Relaxed point defects in AlLi13Si2Te4 (P-4m2)

Each is one defect in a periodic cell, named by the atoms that it adds and removes. Nearby atoms may have rearranged, and its site needn't be the most stable one. Unless it was free, the lattice is the bulk crystal's, which may come from another functional.

One Te vacancy (Al5Li65Si10Te19), relaxed in r2SCAN+rVV10:
99
Lattice="-4.4481 -8.8961 0 -8.8961 4.4481 0 8.8961 8.8961 -19.4012" pbc="T T T"
Li -2.213 6.669 -19.387
Li 2.211 6.676 -19.389
Si 0 2.217 -17.962
Si 4.444 2.227 -17.959
Si 4.451 6.669 -17.96
Li 6.673 8.897 -17.951
Si 0 11.127 -17.962
Li -2.235 4.42 -17.93
Li 2.232 4.434 -17.931
Si 0 6.672 -17.939
Li -2.23 8.913 -17.93
Li 2.236 8.926 -17.931
Li -2.224 2.224 -16.295
Li 2.223 2.219 -16.305
Li -4.454 4.447 -16.269
Li 4.448 4.448 -16.267
Li -0.001 4.451 -16.268
Li -2.226 6.672 -16.305
Li 2.225 6.673 -16.305
Li 6.673 6.678 -16.304
Li 0.002 8.894 -16.267
Li 4.454 8.897 -16.27
Te 2.223 0.001 -14.651
Te -2.227 4.447 -14.655
Te 2.224 4.446 -14.655
Te -2.224 8.898 -14.655
Te 2.227 8.896 -14.654
Li 0 0.003 -13
Li -6.673 2.224 -13.007
Li -2.226 2.224 -13.005
Li 2.224 2.226 -13.006
Li -4.449 4.447 -13.002
Li -0.001 4.448 -13.004
Li 4.449 4.449 -13.003
Li -2.224 6.672 -13.008
Li 2.227 6.671 -13.007
Li 0.001 8.894 -13.003
Te 0.003 -2.221 -11.339
Te -4.452 2.221 -11.339
Te -0.003 2.228 -11.338
Te -4.447 6.672 -11.344
Te 0.002 6.669 -11.34
Li -2.218 -2.229 -9.682
Li -8.896 0.001 -9.685
Li -4.454 -0.006 -9.682
Li 0.006 0.006 -9.681
Li -6.672 2.224 -9.673
Li -2.231 2.229 -9.681
Li 2.224 2.224 -9.683
Li -4.448 4.447 -9.685
Li 0 4.448 -9.673
Li -2.224 6.672 -9.684
Te -2.211 -4.462 -8.014
Te -6.688 -0.011 -8.014
Te -2.225 0 -8.031
Te -6.656 4.46 -8.014
Te -2.238 4.462 -8.014
Li -4.448 -4.448 -6.392
Li -2.243 -2.229 -6.379
Li -4.455 0.015 -6.387
Li 0.007 -0.014 -6.387
Li -6.672 2.224 -6.38
Li -2.205 2.229 -6.379
Li -6.754 -2.223 -6.34
Li -8.898 -0.067 -6.342
Li 2.306 2.223 -6.34
Li -4.446 4.517 -6.342
Te -4.507 -2.218 -4.751
Te 0.058 2.218 -4.752
Te -8.909 2.181 -4.747
Te -4.435 2.269 -4.747
Li -8.895 -4.359 -3.194
Li -4.448 -4.448 -3.153
Li -11.01 -2.225 -3.175
Li -6.784 -2.222 -3.174
Li -8.897 -0.089 -3.195
Li -4.453 0.012 -3.158
Li 0.006 -0.011 -3.159
Li -2.255 -2.238 -3.116
Li -6.672 2.225 -3.116
Li -2.193 2.239 -3.116
Li -4.322 -6.676 -1.537
Si -2.205 -4.472 -1.497
Si -11.106 -4.428 -1.498
Si -6.689 -4.423 -1.496
Li -4.577 -2.221 -1.537
Si -6.685 -0.018 -1.499
Si -2.223 0.001 -1.498
Li -8.931 2.199 -1.54
Li -4.415 2.249 -1.539
Li -8.9 -2.224 -1.432
Li -6.672 2.225 -0.052
Li -6.647 -6.668 -0.047
Al -8.899 -4.457 -0.009
Al -4.447 -4.448 -0.035
Li -2.25 -2.226 -0.047
Al -8.892 0.01 -0.009
Al -4.444 -0.002 -0.039
Al -0.002 0.002 -0.038
